Relaxed structures from a DFT study of these cases:
- pseudomorphic Al on Au(110)
- Al (Fm-3m)

They can include metastable forms and reference structures, such as a clean host or a free molecule. Learned potentials proposed many of the starting structures, and made any amorphous part.

Whole layers (AlAu11), relaxed in r2SCAN+rVV10 with the first 3 atoms held:
12
Lattice="2.8996 0 0 0 4.1007 0 0 0 36.5" pbc="T T F"
Au 0 0 2
Au 1.45 2.05 3.45
Au 0 0 4.9
Au 1.45 2.05 6.349
Au 0 0 7.803
Au 1.45 2.05 9.247
Au 0 0 10.713
Au 1.45 2.05 12.139
Au 0 0 13.649
Au 1.45 2.05 15.018
Au 0 0 16.977
Al 1.45 2.05 17.584

Whole layers (AlAu11), relaxed in PBEsol with the first 3 atoms held:
12
Lattice="2.8872 0 0 0 4.0832 0 0 0 36.3441" pbc="T T F"
Au 0 0 1.992
Au 1.444 2.042 3.435
Au 0 0 4.879
Au 1.444 2.042 6.319
Au 0 0 7.768
Au 1.444 2.042 9.203
Au 0 0 10.664
Au 1.444 2.042 12.084
Au 0 0 13.584
Au 1.444 2.042 14.954
Au 0 0 16.827
Al 1.444 2.042 17.521

Whole layers (AlAu11), relaxed in PBEsol with the first 3 atoms held:
12
Lattice="2.8872 0 0 0 4.0832 0 0 0 36.3441" pbc="T T F"
Au 0 0 1.992
Au 1.444 2.042 3.435
Au 0 0 4.879
Au 1.44 2.041 6.319
Au 2.88 4.083 7.767
Au 1.434 2.041 9.205
Au 2.874 4.082 10.658
Au 1.428 2.039 12.089
Au 2.87 4.08 13.571
Au 1.426 2.038 14.953
Al 2.87 2.024 17.09
Au 1.426 4.066 17.754

Whole layers (AlAu11), relaxed in rev-vdW-DF2 with the first 3 atoms held:
12
Lattice="2.9225 0 0 0 4.133 0 0 0 36.7876" pbc="T T F"
Au 0 0 2.016
Au 1.461 2.067 3.477
Au 0 0 4.938
Au 1.461 2.067 6.398
Au 0 0 7.864
Au 1.461 2.067 9.318
Au 0 0 10.797
Au 1.461 2.067 12.231
Au 0 0 13.757
Au 1.461 2.067 15.132
Au 0 0 17.14
Al 1.461 2.067 17.714

Whole layers (AlAu11), relaxed in rev-vdW-DF2 with the first 3 atoms held:
12
Lattice="2.9225 0 0 0 4.133 0 0 0 36.7876" pbc="T T F"
Au 0 0 2.016
Au 1.461 2.067 3.477
Au 0 0 4.938
Au 1.46 2.067 6.397
Au 2.921 0.001 7.862
Au 1.459 2.067 9.319
Au 2.919 0.001 10.787
Au 1.457 2.068 12.238
Au 2.918 0.003 13.738
Au 1.456 2.069 15.144
Al 2.917 2.075 17.286
Au 1.456 0.008 17.94

Whole layers (AlAu11), relaxed in RPBE with the first 3 atoms held:
12
Lattice="2.9686 0 0 0 4.1982 0 0 0 37.368" pbc="T T F"
Au 0 0 2.048
Au 1.484 2.099 3.532
Au 0 0 5.016
Au 1.484 2.099 6.501
Au 0 0 7.986
Au 1.484 2.099 9.469
Au 0 0 10.96
Au 1.484 2.099 12.436
Au 0 0 13.958
Au 1.484 2.099 15.401
Al 1.484 2.113 17.917
Au 0 0.014 18.511

Whole layers (AlAu11), relaxed in RPBE with the first 3 atoms held:
12
Lattice="2.9686 0 0 0 4.1982 0 0 0 37.368" pbc="T T F"
Au 0 0 2.048
Au 1.484 2.099 3.532
Au 0 0 5.016
Au 1.482 2.099 6.5
Au 2.964 0 7.985
Au 1.478 2.099 9.469
Au 2.96 0 10.954
Au 1.474 2.099 12.44
Au 2.958 0 13.947
Au 1.474 2.099 15.404
Al 2.958 2.099 17.572
Au 1.474 0 18.27

Whole layers (AlAu11), relaxed in r2SCAN+rVV10 with the first 3 atoms held:
12
Lattice="2.8996 0 0 0 4.1007 0 0 0 36.5" pbc="T T F"
Au 0 0 2
Au 1.45 2.05 3.45
Au 0 0 4.9
Au 1.449 2.05 6.348
Au 2.899 0 7.802
Au 1.449 2.05 9.248
Au 2.899 4.1 10.705
Au 1.449 2.05 12.146
Au 2.898 0 13.634
Au 1.448 2.05 15.027
Al 2.897 2.052 17.165
Au 1.447 0.001 17.788

Whole layers (Al2Au11), relaxed in PBEsol with the first 3 atoms held:
13
Lattice="2.8872 0 0 0 4.0832 0 0 0 36.3441" pbc="T T F"
Au 0 0 1.992
Au 1.444 2.042 3.435
Au 0 0 4.879
Au 1.444 2.042 6.319
Au 0 0 7.775
Au 1.444 2.041 9.206
Au 0 4.083 10.668
Au 1.444 2.041 12.1
Au 0 4.082 13.564
Au 1.444 2.041 15.008
Au 0 4.082 16.559
Al 1.443 2.041 17.7
Al 2.887 4.082 19.196

Whole layers (Al2Au11), relaxed in rev-vdW-DF2 with the first 3 atoms held:
13
Lattice="2.9225 0 0 0 4.133 0 0 0 36.7876" pbc="T T F"
Au 0 0 2.016
Au 1.461 2.067 3.477
Au 0 0 4.938
Au 1.461 2.067 6.398
Au 0 0 7.869
Au 1.462 2.067 9.32
Au 0.001 0.001 10.797
Au 1.462 2.067 12.248
Au 0.001 0.001 13.729
Au 1.462 2.067 15.189
Au 0.001 0.001 16.771
Al 1.462 2.067 17.891
Al 0.002 0.001 19.43

Whole layers (Al2Au11), relaxed in RPBE with the first 3 atoms held:
13
Lattice="2.9686 0 0 0 4.1982 0 0 0 37.368" pbc="T T F"
Au 0 0 2.048
Au 1.484 2.099 3.532
Au 0 0 5.016
Au 1.484 2.099 6.501
Au 2.967 0.001 7.994
Au 1.482 2.1 9.468
Au 2.966 0.002 10.968
Au 1.481 2.101 12.446
Au 2.965 0.002 13.945
Au 1.48 2.102 15.44
Au 2.965 0.003 17.032
Al 1.48 2.102 18.18
Al 2.965 0.003 19.688

Whole layers (Al2Au11), relaxed in r2SCAN+rVV10 with the first 3 atoms held:
13
Lattice="2.8996 0 0 0 4.1007 0 0 0 36.5" pbc="T T F"
Au 0 0 2
Au 1.45 2.05 3.45
Au 0 0 4.9
Au 1.45 2.05 6.35
Au 0 0 7.807
Au 1.45 2.05 9.248
Au 0 0 10.712
Au 1.45 2.05 12.151
Au 0 0 13.632
Au 1.45 2.05 15.056
Au 0 0 16.743
Al 1.45 2.05 17.654
Al 1.45 0 19.411

Whole layers (Al2Au11), relaxed in r2SCAN+rVV10 with the first 3 atoms held:
13
Lattice="2.8996 0 0 0 4.1007 0 0 0 36.5" pbc="T T F"
Au 0 0 2
Au 1.45 2.05 3.45
Au 0 0 4.9
Au 1.45 2.05 6.349
Au 0 0 7.814
Au 1.45 2.05 9.25
Au 0 0 10.722
Au 1.45 2.05 12.158
Au 0 0 13.627
Au 1.45 2.05 15.104
Au 0 0 16.563
Al 0 2.05 18.083
Al 1.45 0 19.116

Whole layers (Al2Au11), relaxed in r2SCAN+rVV10 with the first 3 atoms held:
13
Lattice="2.8996 0 0 0 4.1007 0 0 0 36.5" pbc="T T F"
Au 0 0 2
Au 1.45 2.05 3.45
Au 0 0 4.9
Au 1.45 2.05 6.349
Au 0 0 7.81
Au 1.45 2.05 9.249
Au 0 0 10.714
Au 1.45 2.05 12.158
Au 0 0 13.609
Au 1.45 2.05 15.099
Au 0 0 16.524
Al 0 2.05 17.882
Al 0 0 19.532

Whole layers (Al2Au11), relaxed in r2SCAN+rVV10 with the first 3 atoms held:
13
Lattice="2.8996 0 0 0 4.1007 0 0 0 36.5" pbc="T T F"
Au 0 0 2
Au 1.45 2.05 3.45
Au 0 0 4.9
Au 1.451 2.051 6.35
Au 0.002 0.001 7.81
Au 1.451 2.052 9.25
Au 2.899 0.002 10.716
Au 1.447 2.053 12.158
Au 2.895 0.003 13.624
Au 1.443 2.053 15.08
Au 2.892 0.002 16.629
Al 1.444 2.053 17.779
Al 2.894 0.003 19.25

Whole layers (Al3Au11), relaxed in PBEsol with the first 3 atoms held:
14
Lattice="2.8872 0 0 0 4.0832 0 0 0 36.3441" pbc="T T F"
Au 0 0 1.991
Au 1.444 2.042 3.435
Au 0 0 4.879
Au 1.442 2.042 6.319
Au 2.883 0 7.774
Au 1.438 2.042 9.211
Au 2.88 0.001 10.667
Au 1.435 2.042 12.104
Au 2.878 0.001 13.576
Au 1.434 2.042 15.011
Au 2.877 0.001 16.62
Al 1.434 2.042 17.63
Al 2.877 0.001 19.236
Al 1.434 2.042 20.396

Whole layers (Al3Au11), relaxed in rev-vdW-DF2 with the first 3 atoms held:
14
Lattice="2.9225 0 0 0 4.133 0 0 0 36.7876" pbc="T T F"
Au 0 0 2.016
Au 1.461 2.067 3.477
Au 0 0 4.938
Au 1.463 2.066 6.399
Au 0.003 0 7.869
Au 1.466 2.066 9.327
Au 0.006 4.133 10.799
Au 1.468 2.066 12.255
Au 0.007 4.132 13.746
Au 1.469 2.066 15.195
Au 0.008 4.132 16.844
Al 1.469 2.066 17.824
Al 0.009 4.132 19.471
Al 1.47 2.066 20.608

Whole layers (Al3Au11), relaxed in RPBE with the first 3 atoms held:
14
Lattice="2.9686 0 0 0 4.1982 0 0 0 37.368" pbc="T T F"
Au 0 0 2.048
Au 1.484 2.099 3.532
Au 0 0 5.016
Au 1.486 2.099 6.501
Au 0.002 0 7.992
Au 1.487 2.099 9.475
Au 0.003 0 10.965
Au 1.487 2.099 12.449
Au 0.003 4.198 13.96
Au 1.487 2.099 15.438
Au 0.003 4.198 17.121
Al 1.487 2.099 18.091
Al 0.003 4.198 19.763
Al 1.488 2.098 20.866

Whole layers (Al3Au11), relaxed in r2SCAN+rVV10 with the first 3 atoms held:
14
Lattice="2.8996 0 0 0 4.1007 0 0 0 36.5" pbc="T T F"
Au 0 0 2
Au 1.45 2.05 3.45
Au 0 0 4.9
Au 1.445 2.05 6.35
Au 2.889 0 7.81
Au 1.434 2.05 9.256
Au 2.878 0 10.717
Au 1.425 2.05 12.163
Au 2.872 0 13.641
Au 1.42 2.05 15.081
Au 2.869 0 16.702
Al 1.419 2.05 17.7
Al 2.87 0 19.306
Al 1.42 2.05 20.445

Whole layers (Al3Au11), relaxed in r2SCAN+rVV10 with the first 3 atoms held:
14
Lattice="2.8996 0 0 0 4.1007 0 0 0 36.5" pbc="T T F"
Au 0 0 2
Au 1.45 2.05 3.45
Au 0 0 4.9
Au 1.45 2.051 6.348
Au 0 0.002 7.807
Au 1.45 2.054 9.249
Au 0 0.004 10.713
Au 1.45 2.055 12.156
Au 0 0.006 13.624
Au 1.45 2.056 15.088
Au 0 0.006 16.614
Al 1.45 2.056 17.799
Al 0 0.006 19.164
Al 0 2.056 20.769

Whole layers (Al3Au11), relaxed in r2SCAN+rVV10 with the first 3 atoms held:
14
Lattice="2.8996 0 0 0 4.1007 0 0 0 36.5" pbc="T T F"
Au 0 0 2
Au 1.45 2.05 3.45
Au 0 0 4.9
Au 1.45 2.05 6.35
Au 0 0 7.806
Au 1.45 2.05 9.253
Au 0 0 10.71
Au 1.45 2.05 12.159
Au 0 0 13.632
Au 1.45 2.051 15.069
Au 0 0 16.757
Al 1.45 2.05 17.663
Al 1.45 0 19.427
Al 0 2.051 20.33

Whole layers (Al3Au11), relaxed in r2SCAN+rVV10 with the first 3 atoms held:
14
Lattice="2.8996 0 0 0 4.1007 0 0 0 36.5" pbc="T T F"
Au 0 0 2
Au 1.45 2.05 3.45
Au 0 0 4.9
Au 1.45 2.05 6.351
Au 0 0 7.808
Au 1.45 2.051 9.253
Au 0 0 10.716
Au 1.45 2.051 12.153
Au 0 0.001 13.652
Au 1.45 2.051 15.061
Au 0 0.001 16.806
Al 1.45 2.051 17.617
Al 1.45 0.001 19.229
Al 1.45 2.051 20.802

Whole layers (Al3Au11), relaxed in r2SCAN+rVV10 with the first 3 atoms held:
14
Lattice="2.8996 0 0 0 4.1007 0 0 0 36.5" pbc="T T F"
Au 0 0 2
Au 1.45 2.05 3.45
Au 0 0 4.9
Au 1.45 2.05 6.35
Au 0 0 7.813
Au 1.45 2.05 9.256
Au 0 0 10.72
Au 1.45 2.05 12.168
Au 0 0 13.622
Au 1.45 2.05 15.117
Au 0 0 16.542
Al 0 2.05 17.932
Al 1.45 0 19.218
Al 0 2.05 20.622

Whole layers (Al3Au11), relaxed in r2SCAN+rVV10 with the first 3 atoms held:
14
Lattice="2.8996 0 0 0 4.1007 0 0 0 36.5" pbc="T T F"
Au 0 0 2
Au 1.45 2.05 3.45
Au 0 0 4.9
Au 1.45 2.05 6.35
Au 0 0 7.815
Au 1.45 2.05 9.257
Au 0 0 10.723
Au 1.45 2.05 12.168
Au 0 0 13.629
Au 1.45 2.05 15.122
Au 0 0 16.543
Al 0 2.05 17.993
Al 1.45 0 18.891
Al 1.45 2.05 20.538

Whole layers (Al3Au11), relaxed in r2SCAN+rVV10 with the first 3 atoms held:
14
Lattice="2.8996 0 0 0 4.1007 0 0 0 36.5" pbc="T T F"
Au 0 0 2
Au 1.45 2.05 3.45
Au 0 0 4.9
Au 1.45 2.05 6.35
Au 0 0 7.808
Au 1.45 2.05 9.256
Au 0 4.1 10.71
Au 1.45 2.05 12.168
Au 0 4.1 13.606
Au 1.45 2.05 15.117
Au 0 4.1 16.516
Al 0 2.05 17.834
Al 0 4.1 19.483
Al 1.45 2.05 20.358

Whole layers (Al3Au11), relaxed in r2SCAN+rVV10 with the first 3 atoms held:
14
Lattice="2.8996 0 0 0 4.1007 0 0 0 36.5" pbc="T T F"
Au 0 0 2
Au 1.45 2.05 3.45
Au 0 0 4.9
Au 1.45 2.05 6.35
Au 0 0 7.813
Au 1.45 2.051 9.254
Au 0 0.001 10.72
Au 1.45 2.051 12.167
Au 0 0.001 13.618
Au 1.45 2.051 15.114
Au 0 0 16.519
Al 0 2.051 17.859
Al 0 0 19.376
Al 0 2.051 20.941

Whole layers (AlAu11), relaxed in r2SCAN+rVV10 with the first 3 atoms held:
12
Lattice="2.8996 0 0 0 4.1007 0 0 0 36.5" pbc="T T F"
Au 0 0 2
Au 1.45 2.05 3.45
Au 0 0 4.9
Au 1.45 2.05 6.349
Au 0 0 7.803
Au 1.45 2.05 9.241
Au 0 0 10.72
Au 1.45 2.05 12.118
Au 0 0 13.677
Au 1.45 2.05 14.963
Al 0 0 16.69
Au 1.45 2.05 17.71

Whole layers (AlAu11), relaxed in r2SCAN+rVV10 with the first 3 atoms held:
12
Lattice="2.8996 0 0 0 4.1007 0 0 0 36.5" pbc="T T F"
Au 0 0 2
Au 1.45 2.05 3.45
Au 0 0 4.9
Au 1.45 2.05 6.349
Au 0.001 0 7.805
Au 1.451 2.05 9.245
Au 0.002 0 10.719
Au 1.452 2.05 12.126
Au 0.002 0 13.668
Au 1.452 2.05 14.978
Al 1.452 4.1 16.832
Au 0.002 2.049 17.512

Whole layers (AlAu11), relaxed in PBEsol with the first 3 atoms held:
12
Lattice="2.8872 0 0 0 4.0832 0 0 0 36.3441" pbc="T T F"
Au 0 0 1.992
Au 1.444 2.042 3.435
Au 0 0 4.879
Au 1.444 2.042 6.319
Au 0 0 7.77
Au 1.444 2.042 9.202
Au 0 0 10.67
Au 1.444 2.042 12.07
Au 0.001 0 13.607
Au 1.444 2.042 14.909
Al 1.444 0 16.705
Au 0.001 2.041 17.445

Whole layers (AlAu11), relaxed in rev-vdW-DF2 with the first 3 atoms held:
12
Lattice="2.9225 0 0 0 4.133 0 0 0 36.7876" pbc="T T F"
Au 0 0 2.016
Au 1.461 2.067 3.477
Au 0 0 4.938
Au 1.461 2.067 6.398
Au 0 0 7.865
Au 1.461 2.067 9.315
Au 0 0 10.801
Au 1.461 2.067 12.218
Au 0 0 13.773
Au 1.461 2.067 15.094
Al 1.462 0 16.93
Au 0 2.066 17.661

Whole layers (AlAu11), relaxed in RPBE with the first 3 atoms held:
12
Lattice="2.9686 0 0 0 4.1982 0 0 0 37.368" pbc="T T F"
Au 0 0 2.048
Au 1.484 2.099 3.532
Au 0 0 5.016
Au 1.485 2.099 6.501
Au 0.002 0 7.991
Au 1.488 2.099 9.464
Au 0.004 0 10.976
Au 1.489 2.099 12.409
Au 0.006 0 14.005
Au 1.49 2.1 15.323
Al 1.49 0 17.177
Au 0.006 2.099 17.914
